Relaxed structures: P-3m1 NiTe2(0001) on P4/mmm TiAlN2(001) [rock salt (100)]

10 cells of NiTe2(0001) on 15 of TiAlN2(001), with [1-100] along [120]; the film is strained by +1.9% and −1.9% in the plane and +0.2% along its normal. The learned potential PET-MAD placed the film on the substrate, for up to three pairs of terminations. DFT then relaxed up to 6 Å on each side of the interface, with the rest of the substrate held and the rest of the film rigid, and the same atoms of each slab alone.

The interface (45 Al, 90 N, 30 Ni, 60 Te and 45 Ti atoms), relaxed in r2SCAN+rVV10:
270
Lattice="2.9234 5.8468 0 -17.5402 8.7701 0 0 0 40.32" pbc="T T F"
N -1.466 1.462 6.866
N -7.313 4.386 6.866
N -4.39 4.386 6.866
N -1.466 4.385 6.866
N 1.457 4.386 6.866
N -13.16 7.309 6.866
N -10.236 7.309 6.866
N -7.313 7.309 6.866
N -4.39 7.309 6.866
N -1.466 7.309 6.866
N -16.083 10.232 6.866
N -13.16 10.232 6.866
N -10.237 10.232 6.866
N -7.313 10.232 6.866
N -13.16 13.156 6.866
Al 0 0.003 6.953
Al -5.847 2.926 6.953
Al -2.924 2.926 6.953
Al 0 2.926 6.953
Al -11.694 5.849 6.953
Al -8.771 5.849 6.953
Al -5.847 5.849 6.953
Al -2.924 5.849 6.953
Al 0 5.849 6.953
Al -14.617 8.773 6.953
Al -11.694 8.773 6.953
Al -8.771 8.773 6.953
Al -5.847 8.773 6.953
Al -14.617 11.696 6.953
Al -11.694 11.696 6.953
N -0.001 0 9.031
Ti -1.462 1.462 9.025
N -5.847 2.923 9.031
N -2.924 2.923 9.031
N -0.001 2.923 9.031
Ti -7.309 4.385 9.025
Ti -4.385 4.385 9.025
Ti -1.462 4.385 9.025
Ti 1.461 4.385 9.025
N -11.694 5.847 9.031
N -8.771 5.846 9.031
N -5.847 5.846 9.031
N -2.924 5.846 9.031
N -0.001 5.846 9.031
Ti -13.156 7.308 9.025
Ti -10.232 7.308 9.025
Ti -7.309 7.308 9.025
Ti -4.385 7.308 9.025
Ti -1.462 7.308 9.025
N -14.617 8.77 9.031
N -11.694 8.77 9.031
N -8.771 8.77 9.031
N -5.847 8.77 9.031
Ti -16.079 10.232 9.025
Ti -13.156 10.232 9.025
Ti -10.232 10.232 9.025
Ti -7.309 10.232 9.025
N -14.617 11.693 9.031
N -11.694 11.693 9.031
Ti -13.156 13.155 9.025
Al 0 0 11.109
N -1.462 1.462 11.109
Al -5.847 2.923 11.109
Al -2.923 2.923 11.109
Al 0 2.923 11.109
N -7.308 4.385 11.109
N -4.385 4.385 11.109
N -1.462 4.385 11.109
N 1.462 4.385 11.109
Al -11.694 5.847 11.109
Al -8.77 5.847 11.109
Al -5.847 5.847 11.109
Al -2.923 5.847 11.109
Al 0 5.847 11.109
N -13.155 7.308 11.109
N -10.232 7.308 11.109
N -7.308 7.308 11.109
N -4.385 7.308 11.109
N -1.462 7.308 11.109
Al -14.617 8.77 11.109
Al -11.694 8.77 11.109
Al -8.77 8.77 11.109
Al -5.847 8.77 11.109
N -16.079 10.232 11.109
N -13.155 10.232 11.109
N -10.232 10.232 11.109
N -7.308 10.232 11.109
Al -14.617 11.694 11.109
Al -11.694 11.694 11.109
N -13.155 13.155 11.109
N 0 0.009 13.185
Ti -1.465 1.472 13.217
N -5.846 2.924 13.197
N -2.923 2.929 13.192
N 0 2.931 13.187
Ti -7.306 4.379 13.219
Ti -4.383 4.39 13.219
Ti -1.462 4.39 13.216
Ti 1.459 4.397 13.206
N -8.768 5.838 13.186
N -5.846 5.844 13.195
N -2.922 5.849 13.195
N 0.001 5.853 13.189
Ti -13.157 7.3 13.197
Ti -10.224 7.295 13.201
Ti -7.307 7.299 13.213
Ti -4.383 7.307 13.225
Ti -1.462 7.312 13.219
N -14.617 8.77 13.174
N -11.692 8.764 13.183
N -8.767 8.761 13.182
N -5.846 8.764 13.197
Ti -16.078 10.241 13.202
Ti -13.162 10.234 13.199
Ti -10.222 10.224 13.2
Ti -7.306 10.225 13.208
N -14.618 11.702 13.174
N -11.693 11.688 13.176
N -8.768 11.688 13.178
Ti -13.155 13.159 13.198
N -1.455 1.478 15.307
Al -2.922 2.938 15.349
Al 0.018 2.945 15.327
N -7.31 4.377 15.311
N -4.378 4.394 15.304
N -1.45 4.39 15.303
N 1.471 4.406 15.285
Al -8.778 5.831 15.344
Al 0.002 5.848 15.342
N -13.168 7.292 15.264
N -10.231 7.288 15.281
N -7.318 7.292 15.293
N -4.383 7.308 15.322
N -1.453 7.313 15.292
Al -11.688 8.747 15.26
Al -8.769 8.75 15.325
Al -17.528 8.78 15.304
Al -14.626 8.766 15.288
Al -5.861 8.766 15.342
N -13.171 10.235 15.26
N -10.223 10.216 15.267
N -7.318 10.222 15.289
N -16.064 10.25 15.262
Al -14.62 11.722 15.3
Al -11.689 11.687 15.277
Al -8.766 11.682 15.311
N -13.147 13.158 15.267
Al -5.836 2.931 15.351
Al -5.855 5.842 15.352
Al -2.912 5.845 15.354
N -17.485 8.799 17.245
N -14.609 8.767 17.246
N -11.733 8.762 17.171
N -11.693 11.651 17.221
N -5.826 2.928 17.322
N -2.911 2.931 17.323
N 0.055 2.93 17.289
N -8.801 5.818 17.319
N -2.898 5.85 17.329
N -5.862 5.854 17.331
N 0.022 5.856 17.316
N -8.793 8.752 17.293
N -5.887 8.76 17.303
Ti -13.151 10.228 17.345
N -14.59 11.722 17.26
N -8.806 11.702 17.275
Ti -1.439 1.465 17.428
Ti -13.172 7.296 17.405
Ti -16.043 10.249 17.421
Ti -10.249 10.199 17.412
Ti -13.134 13.151 17.442
Ti -7.322 4.357 17.497
Ti -4.383 4.416 17.503
Ti -1.434 4.365 17.504
Ti 1.497 4.422 17.494
Ti -10.263 7.316 17.48
Ti -7.344 7.287 17.482
Ti -4.391 7.318 17.46
Ti -1.451 7.312 17.472
Ti -7.345 10.235 17.48
Te -11.17 8.644 20.011
Te -11.828 12.599 20.1
Te -1.039 3.495 20.24
Te 2.168 5.388 20.171
Te -4.608 9.031 20.21
Te -15.128 10.416 20.17
Te -8.132 10.685 20.199
Te -4.425 5.135 20.265
Te -7.863 6.969 20.251
Te -1.314 7.236 20.28
Ni -12.394 6.732 21.438
Ni -12.758 10.541 21.383
Ni -1.995 1.444 21.541
Ni -15.985 8.466 21.521
Ni -5.428 3.219 21.634
Ni 1.222 3.495 21.553
Ni -8.897 4.974 21.582
Ni -2.254 5.263 21.622
Ni -5.705 7.028 21.582
Ni -9.163 8.765 21.582
Te -13.647 8.558 22.733
Te -10.555 10.611 22.767
Te -14.034 12.357 22.836
Te 0.273 1.51 22.868
Te -3.223 3.287 22.946
Te -6.712 5.061 22.932
Te -0.008 5.33 22.909
Te -10.23 6.822 22.869
Te -6.972 8.867 22.905
Te -3.524 7.101 22.962
Te -0.983 3.327 25.484
Te -4.491 5.081 25.484
Te 2.233 5.373 25.484
Te -7.999 6.835 25.484
Te -1.275 7.127 25.484
Te -11.507 8.589 25.484
Te -4.783 8.881 25.484
Te -15.015 10.343 25.484
Te -8.291 10.635 25.484
Te -11.799 12.389 25.484
Ni -1.965 1.364 26.789
Ni -5.473 3.118 26.789
Ni 1.251 3.411 26.789
Ni -8.981 4.872 26.789
Ni -2.257 5.165 26.789
Ni -12.489 6.626 26.789
Ni -5.765 6.919 26.789
Ni -15.997 8.38 26.789
Ni -9.273 8.673 26.789
Ni -12.781 10.427 26.789
Te 0.269 1.446 28.093
Te -3.239 3.2 28.093
Te -6.747 4.954 28.093
Te -0.023 5.246 28.093
Te -10.255 6.708 28.093
Te -3.531 7 28.093
Te -13.763 8.462 28.093
Te -7.039 8.754 28.093
Te -10.547 10.508 28.093
Te -14.055 12.262 28.093
Te -1.03 3.235 30.827
Te -4.538 4.989 30.827
Te 2.186 5.281 30.827
Te -8.046 6.743 30.827
Te -1.322 7.035 30.827
Te -11.554 8.497 30.827
Te -4.83 8.789 30.827
Te -15.062 10.251 30.827
Te -8.338 10.543 30.827
Te -11.846 12.297 30.827
Ni -2.015 1.262 32.107
Ni -5.524 3.015 32.107
Ni 1.2 3.308 32.107
Ni -9.032 4.77 32.107
Ni -2.308 5.062 32.107
Ni -12.54 6.524 32.107
Ni -5.816 6.816 32.107
Ni -16.048 8.278 32.107
Ni -9.324 8.57 32.107
Ni -12.832 10.324 32.107
Te 0.213 1.336 33.433
Te -3.295 3.09 33.433
Te -6.803 4.844 33.433
Te -0.08 5.137 33.433
Te -10.312 6.598 33.433
Te -3.588 6.891 33.433
Te -13.819 8.352 33.433
Te -7.096 8.645 33.433
Te -10.604 10.399 33.433
Te -14.112 12.153 33.433

The strained slab of P-3m1 NiTe2(0001) alone (30 Ni and 60 Te atoms), relaxed in r2SCAN+rVV10:
90
Lattice="2.9234 5.8468 0 -17.5402 8.7701 0 0 0 26.88" pbc="T T F"
Te -0.911 3.429 6.794
Te -4.418 5.18 6.794
Te 2.307 5.473 6.793
Te -7.925 6.936 6.793
Te -1.202 7.227 6.793
Te -11.433 8.689 6.793
Te -4.711 8.982 6.794
Te -14.942 10.443 6.793
Te -8.218 10.735 6.793
Te -11.726 12.488 6.793
Ni -1.897 1.455 8.123
Ni -5.405 3.208 8.122
Ni 1.319 3.501 8.121
Ni -8.913 4.962 8.123
Ni -2.189 5.254 8.122
Ni -12.42 6.716 8.122
Ni -5.697 7.008 8.122
Ni -15.928 8.469 8.121
Ni -9.204 8.762 8.123
Ni -12.713 10.516 8.122
Te 0.333 1.529 9.405
Te -3.176 3.283 9.408
Te -6.684 5.036 9.406
Te 0.04 5.329 9.407
Te -10.191 6.791 9.408
Te -3.468 7.082 9.406
Te -13.7 8.544 9.406
Te -6.976 8.836 9.406
Te -10.485 10.591 9.406
Te -13.993 12.345 9.406
Te -0.952 3.328 12.138
Te -4.46 5.082 12.138
Te 2.264 5.374 12.138
Te -7.968 6.836 12.138
Te -1.244 7.128 12.138
Te -11.476 8.59 12.138
Te -4.752 8.882 12.138
Te -14.984 10.344 12.138
Te -8.26 10.636 12.138
Te -11.768 12.39 12.138
Ni -1.934 1.365 13.443
Ni -5.442 3.119 13.443
Ni 1.282 3.411 13.443
Ni -8.95 4.873 13.443
Ni -2.226 5.165 13.443
Ni -12.458 6.627 13.443
Ni -5.734 6.919 13.443
Ni -15.966 8.381 13.443
Ni -9.242 8.673 13.443
Ni -12.751 10.427 13.443
Te 0.3 1.446 14.746
Te -3.208 3.201 14.746
Te -6.716 4.955 14.746
Te 0.008 5.247 14.746
Te -10.224 6.709 14.746
Te -3.5 7.001 14.746
Te -13.732 8.463 14.746
Te -7.008 8.755 14.746
Te -10.516 10.509 14.746
Te -14.024 12.263 14.746
Te -0.999 3.235 17.48
Te -4.507 4.989 17.48
Te 2.217 5.282 17.48
Te -8.015 6.744 17.48
Te -1.291 7.036 17.48
Te -11.523 8.498 17.48
Te -4.799 8.79 17.48
Te -15.031 10.252 17.48
Te -8.307 10.544 17.48
Te -11.815 12.298 17.48
Ni -1.984 1.262 18.761
Ni -5.492 3.016 18.761
Ni 1.231 3.309 18.761
Ni -9.001 4.77 18.761
Ni -2.277 5.063 18.761
Ni -12.509 6.524 18.761
Ni -5.785 6.817 18.761
Ni -16.017 8.278 18.761
Ni -9.293 8.571 18.761
Ni -12.801 10.325 18.761
Te 0.244 1.337 20.087
Te -3.264 3.091 20.087
Te -6.772 4.845 20.087
Te -0.049 5.137 20.087
Te -10.28 6.599 20.087
Te -3.557 6.891 20.087
Te -13.789 8.353 20.087
Te -7.065 8.645 20.087
Te -10.573 10.399 20.087
Te -14.081 12.153 20.087

The interface (45 Al, 90 N, 30 Ni, 60 Te and 45 Ti atoms), relaxed in r2SCAN+rVV10:
270
Lattice="2.9234 5.8468 0 -17.5402 8.7701 0 0 0 40.32" pbc="T T F"
Ti -1.467 1.46 6.917
N -2.929 2.923 6.867
N -0.005 2.923 6.867
Ti -7.313 4.384 6.917
Ti -4.39 4.384 6.917
Ti -1.467 4.384 6.917
Ti 1.457 4.384 6.917
N -8.775 5.846 6.867
N -5.852 5.846 6.867
N -2.929 5.846 6.867
N -0.005 5.846 6.867
N 2.918 5.846 6.867
Ti -13.16 7.307 6.917
Ti -10.237 7.307 6.917
Ti -7.314 7.307 6.917
Ti -4.39 7.307 6.917
Ti -1.467 7.307 6.917
N -14.622 8.77 6.867
N -11.699 8.77 6.867
N -8.775 8.77 6.867
N -5.852 8.77 6.867
N -2.929 8.77 6.867
Ti -16.084 10.23 6.917
Ti -13.16 10.23 6.917
Ti -10.237 10.23 6.917
Ti -7.314 10.23 6.917
N -14.622 11.693 6.867
N -11.699 11.693 6.867
N -8.775 11.693 6.867
Ti -13.16 13.154 6.917
Al 0 0 8.924
N -1.463 1.462 8.924
Al -5.846 2.924 8.924
Al -2.923 2.923 8.924
Al 0 2.923 8.924
N -7.31 4.385 8.924
N -4.386 4.385 8.924
N -1.463 4.385 8.924
N 1.46 4.385 8.924
Al -11.693 5.847 8.924
Al -8.77 5.847 8.924
Al -5.846 5.847 8.924
Al -2.923 5.847 8.924
Al 0 5.847 8.924
N -13.156 7.308 8.924
N -10.233 7.309 8.924
N -7.31 7.309 8.924
N -4.386 7.309 8.924
N -1.463 7.308 8.924
Al -14.617 8.77 8.924
Al -11.693 8.77 8.924
Al -8.77 8.77 8.924
Al -5.846 8.77 8.924
N -16.08 10.232 8.924
N -13.156 10.232 8.924
N -10.233 10.232 8.924
N -7.31 10.232 8.924
Al -14.616 11.694 8.924
Al -11.693 11.694 8.924
N -13.156 13.155 8.924
N 0 0 11.004
Ti -1.462 1.462 11.004
N -5.847 2.923 11.004
N -2.923 2.923 11.004
N 0 2.923 11.004
Ti -7.308 4.385 11.004
Ti -4.385 4.385 11.004
Ti -1.462 4.385 11.004
Ti 1.462 4.385 11.004
N -11.694 5.847 11.004
N -8.77 5.847 11.004
N -5.847 5.847 11.004
N -2.923 5.847 11.004
N 0 5.847 11.004
Ti -13.155 7.308 11.004
Ti -10.232 7.308 11.004
Ti -7.308 7.308 11.004
Ti -4.385 7.308 11.004
Ti -1.462 7.308 11.004
N -14.617 8.77 11.004
N -11.694 8.77 11.004
N -8.77 8.77 11.004
N -5.847 8.77 11.004
Ti -16.079 10.232 11.004
Ti -13.155 10.232 11.004
Ti -10.232 10.232 11.004
Ti -7.308 10.232 11.004
N -14.617 11.694 11.004
N -11.694 11.694 11.004
Ti -13.155 13.155 11.004
Al -0.003 0.003 13.135
N -1.464 1.458 13.108
Al -2.917 2.911 13.129
Al 0.001 2.926 13.134
N -7.305 4.384 13.074
N -4.381 4.377 13.091
N -1.456 4.381 13.105
N 1.459 4.386 13.108
Al -8.775 5.847 13.093
Al -5.828 5.833 13.102
Al -2.911 5.831 13.119
Al 0.003 5.843 13.146
Al -11.707 5.857 13.092
N -13.166 7.318 13.09
N -10.23 7.314 13.076
N -7.308 7.305 13.067
N -4.384 7.299 13.082
N -1.453 7.297 13.098
Al -14.622 8.776 13.138
Al -11.703 8.784 13.107
Al -8.785 8.778 13.097
Al -5.839 8.764 13.096
Al -2.907 8.757 13.1
N -16.076 10.232 13.107
N -13.16 10.239 13.099
N -10.236 10.241 13.083
N -7.31 10.227 13.071
Al -14.62 11.694 13.13
Al -11.7 11.707 13.122
N -13.152 13.159 13.105
N -8.774 5.844 15.13
N -11.69 5.85 15.121
N -11.686 8.783 15.134
N -8.774 8.769 15.146
N -5.847 8.764 15.133
N -2.927 8.763 15.138
N 0.001 0.001 15.181
N -2.928 2.909 15.192
N -0.002 2.928 15.198
Ti -7.291 4.358 15.184
N -5.844 5.843 15.159
N -2.93 5.833 15.162
N -0.004 5.844 15.232
Ti -13.116 7.303 15.248
Ti -10.266 7.314 15.209
Ti -7.311 7.304 15.153
Ti -4.355 7.299 15.219
N -14.609 8.773 15.218
Ti -10.233 10.247 15.234
Ti -7.326 10.254 15.177
N -14.61 11.689 15.191
N -11.685 11.707 15.197
Ti -1.444 1.469 15.286
Ti -4.382 4.361 15.256
Ti -1.486 4.369 15.281
Ti 1.479 4.368 15.289
Ti -1.49 7.318 15.271
Ti -16.091 10.247 15.285
Ti -13.132 10.243 15.26
Ti -13.173 13.153 15.271
N -7.356 4.433 17.233
Al -8.764 5.843 17.227
Al -5.877 5.861 17.247
N -7.327 7.3 17.204
Al -8.754 8.754 17.222
Al -5.869 8.764 17.231
N -7.278 10.168 17.227
N -1.473 1.459 17.336
N -4.449 4.377 17.308
N -1.497 4.402 17.328
N 1.471 4.391 17.335
Al -0.018 5.847 17.31
N -13.093 7.329 17.291
N -10.17 7.292 17.265
N -4.456 7.331 17.281
N -1.522 7.291 17.313
Al -14.592 8.766 17.29
N -16.056 10.219 17.335
N -13.105 10.216 17.315
N -10.173 10.244 17.286
N -13.117 13.152 17.328
Al -11.643 11.723 17.426
Al -2.954 2.897 17.525
Al -2.965 5.843 17.534
Al -11.657 8.778 17.547
Al -2.987 8.796 17.549
Al -14.581 11.662 17.544
Al 0 2.948 17.555
Al -17.535 8.767 17.557
Al -8.72 11.662 17.554
Te -6.715 3.494 20.231
Te -10.693 5.397 20.156
Te 0.016 0.029 20.331
Te -3.268 1.963 20.264
Te -0.138 3.746 20.284
Te -3.574 5.68 20.282
Te -7.1 7.397 20.345
Te -10.981 9.013 20.252
Te -14.343 10.944 20.297
Te -11.169 12.774 20.301
Ni -8.139 5.426 21.531
Ni -8.554 9.176 21.503
Ni -4.595 3.673 21.629
Ni -1.432 5.708 21.594
Ni -11.84 7.093 21.628
Ni -4.883 7.466 21.624
Ni -15.3 8.86 21.571
Ni -12.115 10.885 21.634
Ni -1.162 1.892 21.664
Ni -15.541 12.681 21.667
Te -6.248 9.33 22.816
Te -5.907 5.496 22.936
Te -9.494 7.203 22.861
Te -9.823 10.945 22.927
Te -2.418 3.739 22.972
Te 0.73 5.768 22.974
Te -2.681 7.546 22.955
Te -13.084 8.92 22.95
Te -16.507 10.709 23.002
Te -13.315 12.745 22.978
Te -0.247 3.748 25.554
Te -3.755 5.502 25.554
Te -7.263 7.256 25.554
Te -0.539 7.549 25.554
Te -10.771 9.01 25.554
Te -4.047 9.303 25.554
Te -14.279 10.764 25.554
Te -7.555 11.057 25.554
Te -11.063 12.811 25.554
Te -14.572 14.565 25.554
Ni -1.229 1.786 26.859
Ni -4.737 3.54 26.859
Ni -8.245 5.294 26.859
Ni -1.522 5.586 26.859
Ni -11.754 7.048 26.859
Ni -5.03 7.34 26.859
Ni -15.262 8.802 26.859
Ni -8.538 9.094 26.859
Ni -12.046 10.848 26.859
Ni -15.554 12.602 26.859
Te -2.503 3.621 28.162
Te -6.011 5.375 28.162
Te 0.713 5.667 28.162
Te -9.519 7.129 28.162
Te -2.796 7.421 28.162
Te -13.027 8.883 28.162
Te -6.304 9.176 28.162
Te -16.535 10.637 28.162
Te -9.812 10.93 28.162
Te -13.32 12.684 28.162
Te -0.294 3.656 30.897
Te -3.802 5.41 30.897
Te -7.31 7.164 30.897
Te -0.587 7.457 30.897
Te -10.818 8.918 30.897
Te -4.094 9.21 30.897
Te -14.326 10.672 30.897
Te -7.603 10.964 30.897
Te -11.111 12.719 30.897
Te -14.619 14.473 30.897
Ni -1.28 1.683 32.177
Ni -4.788 3.437 32.177
Ni -8.296 5.191 32.177
Ni -1.572 5.483 32.177
Ni -11.804 6.945 32.177
Ni -5.08 7.237 32.177
Ni -15.312 8.699 32.177
Ni -8.588 8.991 32.177
Ni -12.096 10.745 32.177
Ni -15.604 12.499 32.177
Te -2.56 3.512 33.504
Te -6.068 5.266 33.504
Te 0.656 5.558 33.504
Te -9.576 7.02 33.504
Te -2.852 7.312 33.504
Te -13.084 8.774 33.504
Te -6.36 9.066 33.504
Te -16.592 10.528 33.504
Te -9.868 10.82 33.504
Te -13.376 12.574 33.504
